Relaxed surfaces of Sr2ZnP2 (Cmc21)

Miller indices refer to the conventional cell with roughly a = 4.2 Å, b = 16.2 Å, c = 7.5 Å. A slab's termination, or an adsorbate's site, needn't be the most stable one. Unless it was free, the lattice is the bulk crystal's, which may come from another functional.

A (021) slab (12 P, 12 Sr and 6 Zn atoms), relaxed in r2SCAN+rVV10 with the first 10 atoms held:
30
Lattice="4.197 0 0 -2.0985 10.9284 0 0 0 29.8527" pbc="T T F"
Sr 0 5.406 13.145
P 0 8.342 13.244
Zn 2.099 3.166 13.785
P 0 1.929 14.115
Zn 2.099 7.909 14.448
Sr 0 10.801 14.934
P 2.099 5.274 15.293
Sr 0 7.082 16.626
Sr 0 3.406 16.708
P 2.099 9.233 16.676
Sr 0 0.159 7.804
P 0 3.05 7.8
P 2.099 7.842 8.562
Zn 2.099 2.871 8.8
Zn 0 8.863 8.921
Sr 0 5.611 9.242
P 2.099 0.115 9.907
Sr 0 2.114 11.098
P 2.099 4.251 11.274
Sr 2.099 9.26 11.341
Sr 0 10.373 18.645
P 2.099 2.365 18.664
Zn 2.099 8.082 19.169
P 0 6.863 19.527
Zn 0 2.372 19.876
Sr 2.099 4.82 20.477
P 2.099 10.059 20.97
Sr 0 8.321 21.948
P 0 3.351 22.018
Sr 2.099 1.334 22.077

A (130) slab (16 P, 16 Sr and 8 Zn atoms), relaxed in r2SCAN+rVV10:
40
Lattice="7.3947 0 0 0 10.2168 0 0 0 27.9312" pbc="T T F"
Sr 3.761 8.092 7.489
P 5.077 5.656 8.282
Zn 2.672 5.246 8.468
Sr 4.891 2.576 8.667
P 5.618 9.85 8.825
P 1.967 3.063 8.999
Zn 6.47 7.643 9.042
P 1.489 7.278 9.24
Sr 1.095 0.215 9.486
Sr 7.334 4.844 10.316
Sr 3.784 5.677 11.159
Zn 2.65 2.697 11.322
P 5.161 3.058 11.655
Sr 4.96 10.084 11.841
P 2.043 0.526 12.29
P 5.81 7.247 12.405
Sr 1.254 7.822 12.665
P 1.498 4.693 12.915
Zn 6.448 5.189 13.374
Sr 7.376 2.175 13.624
Sr 3.679 2.997 14.307
Zn 2.751 10.2 14.557
P 5.196 0.479 15.017
Sr 4.951 7.567 15.267
P 2.113 8.142 15.526
P 5.74 4.646 15.642
Sr 1.263 5.305 16.091
P 1.464 2.114 16.276
Zn 6.347 2.475 16.609
Sr 0.087 9.712 16.772
Sr 3.636 0.329 17.615
Sr 4.792 4.957 18.445
P 5.186 8.111 18.691
P 5.664 2.109 18.932
Zn 2.773 7.746 18.889
P 1.921 5.54 19.107
Sr 1.193 2.597 19.264
Zn 6.37 10.143 19.463
P 1.38 9.734 19.649
Sr 0.064 7.298 20.442

A (001) slab (8 P, 8 Sr and 4 Zn atoms), relaxed in r2SCAN+rVV10 with the first 8 atoms held:
20
Lattice="4.197 0 0 -2.0985 8.0467 0 0 0 29.1453" pbc="T T F"
Sr 0 3.322 12.668
P 2.099 0.99 12.89
P 2.099 5.391 13.457
Zn 0 6.525 14.051
Sr 0 0.561 15.095
Sr 2.099 4.724 16.365
P 0 7.057 16.587
P 0 2.656 17.154
Sr 0.001 0.503 7.725
Sr 2.098 4.715 9.093
P 0 7.077 9.152
P 0 2.624 9.709
Zn 2.098 1.493 10.413
Sr 2.098 7.481 11.449
Zn 2.099 1.663 17.876
Sr 2.099 7.573 18.709
P 2.099 0.978 20.224
Sr 0 3.27 20.348
P 2.098 5.449 20.757
Zn 0 6.631 20.876

A (011) slab (16 P, 16 Sr and 8 Zn atoms), relaxed in r2SCAN+rVV10 with the first 14 atoms held:
40
Lattice="4.197 0 0 0 17.711 0 0 0 28.4001" pbc="T T F"
P 2.099 10.578 12.202
P 2.099 17.683 12.382
P 0 7.029 13.208
Zn 0 9.796 13.214
Sr 2.099 4.817 13.981
P 0 14.608 14.419
Zn 2.099 15.885 14.485
Sr 0 0.503 14.564
Sr 2.099 12.398 14.566
Sr 2.099 8.339 15.033
P 0 3.266 15.561
P 0 10.371 15.742
Zn 2.099 2.484 16.574
P 2.099 17.428 16.568
P 0 11.524 7.601
Sr 2.099 9.301 7.782
Sr 0 15.078 7.925
Zn 2.099 12.481 8.222
Sr 2.099 5.239 8.343
P 0 0.147 8.795
P 0 7.223 8.865
P 2.099 14.225 9.804
Zn 2.099 17.447 9.8
Sr 0 12.099 10.721
P 2.099 4.266 11.021
Sr 0 1.972 11.189
Zn 0 5.478 11.229
Sr 2.099 7.81 11.194
Sr 0 15.723 11.624
Sr 0 15.22 17.35
P 2.099 7.322 17.826
Zn 0 8.585 17.831
Sr 2.099 10.938 17.873
Sr 0 4.954 18.041
Sr 0 1.077 18.542
P 2.099 3.035 18.941
P 2.099 13.686 18.965
Zn 0 12.676 19.541
P 0 10.191 19.855
Sr 2.099 8.401 20.541

A (150) slab (20 P, 20 Sr and 10 Zn atoms), relaxed in r2SCAN+rVV10:
50
Lattice="7.3947 0 0 0 13.2229 0 0 0 26.5996" pbc="T T F"
P 1.349 8.899 7.73
Sr 7.292 6.397 7.78
P 5.756 11.675 7.897
Sr 1.43 11.893 8.129
Sr 4.997 1.232 8.19
Zn 6.603 9.612 8.279
Sr 3.588 7.157 8.438
P 2.068 1.661 8.607
P 5.111 4.461 8.637
Zn 2.762 3.897 8.66
P 1.545 5.539 10.079
P 5.67 8.193 10.219
Sr 0.002 2.972 10.276
Zn 6.102 5.885 10.635
Sr 4.929 11.174 10.669
Zn 2.647 0.717 10.785
Sr 1.217 8.687 10.807
P 2.031 11.607 11.184
P 5.176 1.102 11.28
Sr 3.716 3.643 11.377
P 1.462 2.293 12.818
Sr 7.37 12.885 12.832
P 5.778 4.976 12.88
Sr 4.953 7.871 13.2
Zn 6.346 2.583 13.258
Zn 2.648 10.64 13.342
Sr 1.256 5.352 13.399
P 2.081 8.247 13.719
Sr 3.673 0.338 13.768
P 5.159 10.93 13.782
Sr 0.019 9.58 15.223
P 1.479 12.121 15.32
P 5.728 1.616 15.416
Sr 4.915 4.535 15.793
Zn 6.344 12.506 15.814
Sr 1.232 2.049 15.931
Zn 2.405 7.338 15.965
Sr 3.7 10.25 16.323
P 1.973 5.03 16.38
P 5.243 7.684 16.521
Zn 6.459 9.326 17.94
P 1.414 8.762 17.962
P 5.765 11.562 17.992
Sr 7.286 6.066 18.161
Zn 2.905 3.61 18.321
Sr 1.3 11.991 18.409
Sr 5.128 1.329 18.471
P 2.059 1.548 18.702
Sr 3.595 6.826 18.82
P 5.047 4.324 18.87
